Relaxed structures: P-4m2 HgCdTe2(100) [zincblende (110)] on I41/amd HfSiO4(101)

2 cells of HgCdTe2(100) on 2 of HfSiO4(101), with [001] along [010]; the film is strained by +0.0% and −3.9% in the plane and +1.6% along its normal. The learned potential PET-MAD placed the film on the substrate, for up to three pairs of terminations. DFT then relaxed up to 6 Å on each side of the interface, with the rest of the substrate held and the rest of the film rigid, and the same atoms of each slab alone.

The interface (10 Cd, 20 Hf, 10 Hg, 80 O, 20 Si and 20 Te atoms), relaxed in r2SCAN+rVV10:
160
Lattice="-3.8999 5.2712 0 -7.1246 -5.2712 0 0 0 57.6" pbc="T T F"
O -7.156 -3.673 6.598
O -9.506 -0.499 6.597
O -3.993 -0.499 6.597
O -5.543 1.598 6.598
Hf -8.136 -1.942 6.767
Hf -2.623 -1.941 6.767
O -8.148 2.126 7.056
O -2.636 2.126 7.056
Si -10.746 0.205 7.338
Si -5.234 0.205 7.338
O -6.575 -0.786 7.415
O -1.063 -0.786 7.415
Si -4.17 -3.084 8.634
Si -2.558 2.187 8.634
O -8.348 -2.097 8.781
O -2.836 -2.097 8.781
O -6.721 -4.971 9.017
O -5.108 0.3 9.017
O -5.437 -2.504 9.445
O -7.887 0.805 9.445
O -2.375 0.805 9.445
O -3.824 2.768 9.445
Hf -6.819 -0.966 9.732
Hf -1.307 -0.966 9.732
Hf -5.735 -4.242 10.806
Hf -4.123 1.03 10.806
O -7.164 -2.734 11.155
O -8.611 -0.78 11.155
O -3.099 -0.78 11.155
O -5.552 2.537 11.155
O -5.858 -0.256 11.418
O -0.346 -0.256 11.418
O -4.267 -3.157 11.909
Si -8.475 -2.192 11.929
Si -2.963 -2.192 11.929
O -2.654 2.115 11.909
Si -5.719 -0.153 13.031
Si -0.207 -0.153 13.031
O -6.027 -4.459 13.051
O -4.415 0.812 13.051
O -8.336 -2.089 13.541
O -2.823 -2.089 13.541
O -5.58 -1.559 13.828
O -7.023 0.392 13.828
O -1.51 0.392 13.828
O -3.967 3.712 13.828
Hf -4.575 -3.385 14.134
Hf -2.963 1.886 14.134
Hf -7.331 -1.346 15.237
Hf -1.819 -1.346 15.237
O -6.327 -3.171 15.543
O -8.783 0.149 15.543
O -3.271 0.149 15.543
O -4.714 2.1 15.543
O -3.571 -2.642 15.83
O -1.958 2.629 15.83
Si -6.187 -4.578 16.34
O -5.879 -0.271 16.32
O -0.367 -0.271 16.32
Si -4.575 0.693 16.34
Si -8.944 -2.539 17.443
Si -3.431 -2.539 17.443
O -7.64 -1.574 17.462
O -2.127 -1.574 17.462
O -6.048 -4.475 17.953
O -4.436 0.796 17.953
O -4.735 -1.994 18.239
O -7.192 1.326 18.239
O -1.68 1.326 18.239
O -3.123 3.277 18.239
Hf -6.187 -0.5 18.546
Hf -0.675 -0.5 18.546
Hf -5.044 -3.732 19.648
Hf -3.431 1.54 19.648
O -6.496 -2.237 19.954
O -7.939 -0.286 19.954
O -2.427 -0.286 19.954
O -4.883 3.034 19.954
O -6.795 -5.027 20.241
O -5.183 0.244 20.241
O -3.592 -2.657 20.732
O -1.979 2.614 20.732
Si -7.8 -1.692 20.751
Si -2.288 -1.692 20.751
Si -6.656 -4.925 21.854
O -5.352 -3.96 21.874
Si -5.044 0.347 21.854
O -3.74 1.311 21.874
O -7.674 -1.595 22.369
O -2.164 -1.598 22.376
O -4.917 -1.069 22.631
O -6.348 0.892 22.642
O -0.848 0.888 22.627
O -3.297 4.206 22.632
Hf -7.796 2.387 22.975
Hf -2.282 2.397 22.972
Hf -6.685 -0.895 24.04
Hf -1.182 -0.843 24.051
O -5.637 -2.681 24.332
O -2.588 0.68 24.34
O -8.076 0.64 24.351
O -4.056 2.626 24.352
O -8.364 -2.196 24.739
O -2.993 -2.072 24.772
O -10.692 0.232 25.018
O -5.173 0.231 25.037
Si -9.366 1.203 25.15
Si -3.856 1.245 25.158
O -1.46 -1.005 26.315
Si -8.231 -2.104 26.404
Si -2.793 -1.97 26.408
O -6.897 -1.097 26.352
O -9.273 1.283 26.731
O -3.789 1.28 26.745
O -9.499 -1.389 27.055
Hf -10.88 0.029 27.107
Hf -5.449 0.148 27.054
O -6.389 1.882 27.098
O -7.942 -3.471 27.202
O -3.974 -1.309 27.36
Te -8.08 0.808 29.54
Cd -3.441 -1.794 29.599
Te -4.57 3.727 29.663
Cd -6.802 -4.392 30.516
Te -4.346 -0.276 31.904
Hg -7.108 0.196 32.005
Hg -3.618 2.43 32.048
Te -7.945 -2.614 32.201
Cd -7.042 -4.076 34.388
Cd -3.48 -1.441 34.388
Te -8.149 1.142 34.39
Te -4.587 3.777 34.39
Te -7.951 -2.815 36.729
Te -4.388 -0.179 36.729
Hg -7.195 -0.102 36.732
Hg -3.633 2.533 36.732
Cd -7.042 -4.076 39.07
Cd -3.48 -1.441 39.07
Te -8.149 1.142 39.072
Te -4.587 3.777 39.072
Te -7.951 -2.815 41.411
Te -4.388 -0.179 41.411
Hg -7.195 -0.102 41.414
Hg -3.633 2.533 41.414
Cd -7.042 -4.076 43.752
Cd -3.48 -1.441 43.752
Te -8.149 1.142 43.755
Te -4.587 3.777 43.755
Te -7.951 -2.815 46.093
Te -4.388 -0.179 46.093
Hg -7.195 -0.102 46.096
Hg -3.633 2.533 46.096
Te -8.175 1.202 48.394
Te -4.613 3.837 48.394
Cd -7.09 -3.989 48.522
Cd -3.528 -1.354 48.522
Hg -6.896 -0.478 50.154
Hg -3.334 2.158 50.154
Te -7.845 -2.935 51.017
Te -4.282 -0.299 51.017

The strained slab of P-4m2 HgCdTe2(100) [zincblende (110)] alone (10 Cd, 10 Hg and 20 Te atoms), relaxed in r2SCAN+rVV10:
40
Lattice="-3.8999 5.2712 0 -7.1246 -5.2712 0 0 0 35.84" pbc="T T F"
Te -4.496 3.681 7.15
Te -8.058 1.044 7.151
Cd -6.762 -4.431 8.025
Cd -3.2 -1.796 8.026
Hg -7.283 -0.001 9.612
Hg -3.723 2.637 9.611
Te -8.008 -2.75 9.807
Te -4.445 -0.113 9.807
Cd -7.036 -4.074 12.076
Cd -3.474 -1.439 12.076
Te -8.143 1.144 12.078
Te -4.58 3.78 12.078
Te -7.944 -2.812 14.417
Te -4.382 -0.177 14.417
Hg -7.189 -0.1 14.42
Hg -3.627 2.536 14.42
Cd -7.036 -4.074 16.758
Cd -3.474 -1.439 16.758
Te -8.143 1.144 16.761
Te -4.58 3.78 16.761
Te -7.944 -2.812 19.099
Te -4.382 -0.177 19.099
Hg -7.189 -0.1 19.103
Hg -3.627 2.536 19.103
Cd -7.036 -4.074 21.441
Cd -3.474 -1.439 21.441
Te -8.143 1.144 21.443
Te -4.58 3.78 21.443
Te -7.944 -2.812 23.782
Te -4.382 -0.177 23.782
Hg -7.189 -0.1 23.785
Hg -3.627 2.536 23.785
Te -8.169 1.204 26.082
Te -4.607 3.839 26.082
Cd -7.084 -3.987 26.21
Cd -3.522 -1.352 26.21
Hg -6.889 -0.475 27.843
Hg -3.327 2.16 27.843
Te -7.838 -2.933 28.705
Te -4.276 -0.297 28.705

The interface (10 Cd, 20 Hf, 10 Hg, 80 O, 20 Si and 20 Te atoms), relaxed in r2SCAN+rVV10:
160
Lattice="-3.8999 5.2712 0 -7.1246 -5.2712 0 0 0 57.6" pbc="T T F"
O -7.156 -3.673 6.528
O -9.506 -0.499 6.527
O -3.993 -0.499 6.527
O -5.543 1.598 6.528
Hf -8.136 -1.942 6.698
Hf -2.623 -1.941 6.698
O -8.148 2.126 6.987
O -2.636 2.126 6.987
O -6.575 -0.786 7.345
O -1.063 -0.786 7.345
Si -10.746 0.205 7.268
Si -5.234 0.205 7.268
Si -4.17 -3.084 8.565
Si -2.558 2.187 8.565
O -8.348 -2.097 8.711
O -2.836 -2.097 8.711
O -6.721 -4.971 8.947
O -5.108 0.3 8.947
O -5.437 -2.504 9.375
O -7.887 0.805 9.375
O -2.375 0.805 9.375
O -3.824 2.768 9.375
Hf -6.819 -0.966 9.662
Hf -1.307 -0.966 9.662
Hf -5.735 -4.242 10.736
Hf -4.123 1.03 10.736
O -7.164 -2.734 11.085
O -8.611 -0.78 11.085
O -3.099 -0.78 11.085
O -5.552 2.537 11.085
O -5.858 -0.256 11.349
O -0.346 -0.256 11.349
O -4.267 -3.157 11.839
O -2.654 2.115 11.839
Si -8.475 -2.192 11.859
Si -2.963 -2.192 11.859
O -6.027 -4.459 12.981
Si -5.719 -0.153 12.962
Si -0.207 -0.153 12.962
O -4.415 0.812 12.981
O -8.336 -2.089 13.472
O -2.823 -2.089 13.472
O -5.58 -1.559 13.758
O -7.023 0.392 13.758
O -1.51 0.392 13.758
O -3.967 3.712 13.758
Hf -4.575 -3.385 14.065
Hf -2.963 1.886 14.065
Hf -7.331 -1.346 15.167
Hf -1.819 -1.346 15.167
O -6.327 -3.171 15.473
O -8.783 0.149 15.473
O -3.271 0.149 15.473
O -4.714 2.1 15.473
O -3.571 -2.642 15.76
O -1.958 2.629 15.76
Si -6.187 -4.578 16.27
O -5.879 -0.271 16.251
O -0.367 -0.271 16.251
Si -4.575 0.693 16.27
Si -8.944 -2.539 17.373
Si -3.431 -2.539 17.373
O -7.64 -1.574 17.393
O -2.127 -1.574 17.393
O -6.048 -4.475 17.883
O -4.436 0.796 17.883
O -4.735 -1.994 18.17
O -7.192 1.326 18.17
O -1.68 1.326 18.17
O -3.123 3.277 18.17
Hf -6.187 -0.5 18.476
Hf -0.675 -0.5 18.476
Hf -5.044 -3.732 19.579
Hf -3.431 1.54 19.579
O -6.496 -2.237 19.885
O -7.939 -0.286 19.885
O -2.427 -0.286 19.885
O -4.883 3.034 19.885
O -6.795 -5.027 20.171
O -5.183 0.244 20.171
O -3.592 -2.657 20.662
Si -7.8 -1.692 20.682
Si -2.288 -1.692 20.682
O -1.979 2.614 20.662
Si -6.656 -4.925 21.784
O -5.352 -3.96 21.804
Si -5.044 0.347 21.784
O -3.74 1.311 21.804
O -7.674 -1.596 22.301
O -2.163 -1.6 22.305
O -4.914 -1.068 22.561
O -6.352 0.889 22.569
O -0.847 0.888 22.557
O -3.297 4.205 22.561
Hf -3.895 -2.882 22.908
Hf -2.279 2.395 22.904
Hf -6.693 -0.886 23.973
Hf -1.185 -0.861 23.983
O -5.647 -2.672 24.254
O -8.09 0.641 24.274
O -2.584 0.666 24.263
O -4.043 2.619 24.272
O -8.388 -2.176 24.689
O -2.958 -2.12 24.708
O -10.701 0.237 24.945
O -5.17 0.235 24.956
Si -9.376 1.214 25.07
Si -3.847 1.241 25.081
O -6.915 -1.078 26.296
O -1.45 -1.03 26.251
Si -8.253 -2.074 26.355
Si -2.784 -2.011 26.361
O -5.393 -3.968 26.649
O -3.768 1.289 26.664
O -9.502 -1.354 27.048
Hf -10.904 0.061 27.017
Hf -5.403 0.111 26.971
O -7.965 -3.449 27.144
O -6.363 1.855 27.083
O -3.988 -1.329 27.222
Te -8.215 0.996 29.51
Te -4.642 3.803 29.612
Hg -3.45 -1.747 30.024
Hg -6.921 -4.262 30.449
Te -4.54 -0.067 32.01
Cd -7.346 0.169 31.995
Cd -3.794 2.635 32.032
Te -8.122 -2.555 32.177
Hg -7.164 -3.927 34.408
Hg -3.602 -1.292 34.408
Te -8.257 1.267 34.405
Te -4.695 3.903 34.405
Te -8.118 -2.683 36.748
Cd -7.349 0.005 36.746
Te -4.556 -0.048 36.748
Cd -3.786 2.641 36.746
Hg -7.164 -3.927 39.09
Hg -3.602 -1.292 39.09
Te -8.257 1.267 39.087
Te -4.695 3.903 39.087
Te -8.118 -2.683 41.431
Cd -7.349 0.005 41.428
Te -4.556 -0.048 41.431
Cd -3.786 2.641 41.428
Hg -7.164 -3.927 43.773
Hg -3.602 -1.292 43.773
Te -8.257 1.267 43.769
Te -4.695 3.903 43.769
Te -8.118 -2.683 46.113
Cd -7.349 0.005 46.11
Te -4.556 -0.048 46.113
Cd -3.786 2.641 46.11
Te -8.315 1.323 48.385
Te -4.753 3.959 48.385
Hg -7.259 -3.822 48.578
Hg -3.697 -1.186 48.578
Cd -7.071 -0.354 50.179
Cd -3.508 2.282 50.179
Te -8.015 -2.805 51.056
Te -4.452 -0.169 51.056

The strained slab of P-4m2 HgCdTe2(100) [zincblende (110)] alone (10 Cd, 10 Hg and 20 Te atoms), relaxed in r2SCAN+rVV10:
40
Lattice="-3.8999 5.2712 0 -7.1246 -5.2712 0 0 0 35.84" pbc="T T F"
Te -8.176 1.187 7.152
Te -4.614 3.823 7.152
Hg -6.873 -4.296 8.027
Hg -3.311 -1.66 8.028
Cd -7.393 0.107 9.61
Cd -3.831 2.743 9.61
Te -8.143 -2.604 9.78
Te -4.58 0.031 9.78
Hg -7.161 -3.916 12.058
Hg -3.599 -1.281 12.058
Te -8.254 1.278 12.055
Te -4.692 3.914 12.055
Te -8.115 -2.672 14.398
Cd -7.346 0.016 14.396
Te -4.553 -0.037 14.398
Cd -3.784 2.652 14.396
Hg -7.161 -3.916 16.74
Hg -3.599 -1.281 16.74
Te -8.254 1.278 16.737
Te -4.692 3.914 16.737
Te -8.115 -2.672 19.08
Cd -7.346 0.016 19.078
Te -4.553 -0.037 19.08
Cd -3.784 2.652 19.078
Hg -7.161 -3.916 21.422
Hg -3.599 -1.281 21.422
Te -8.254 1.278 21.419
Te -4.692 3.914 21.419
Te -8.115 -2.672 23.762
Cd -7.346 0.016 23.76
Te -4.553 -0.037 23.762
Cd -3.784 2.652 23.76
Te -8.312 1.334 26.035
Te -4.75 3.97 26.035
Hg -7.256 -3.811 26.228
Hg -3.694 -1.175 26.228
Cd -7.068 -0.343 27.828
Cd -3.505 2.293 27.828
Te -8.012 -2.794 28.706
Te -4.449 -0.158 28.706
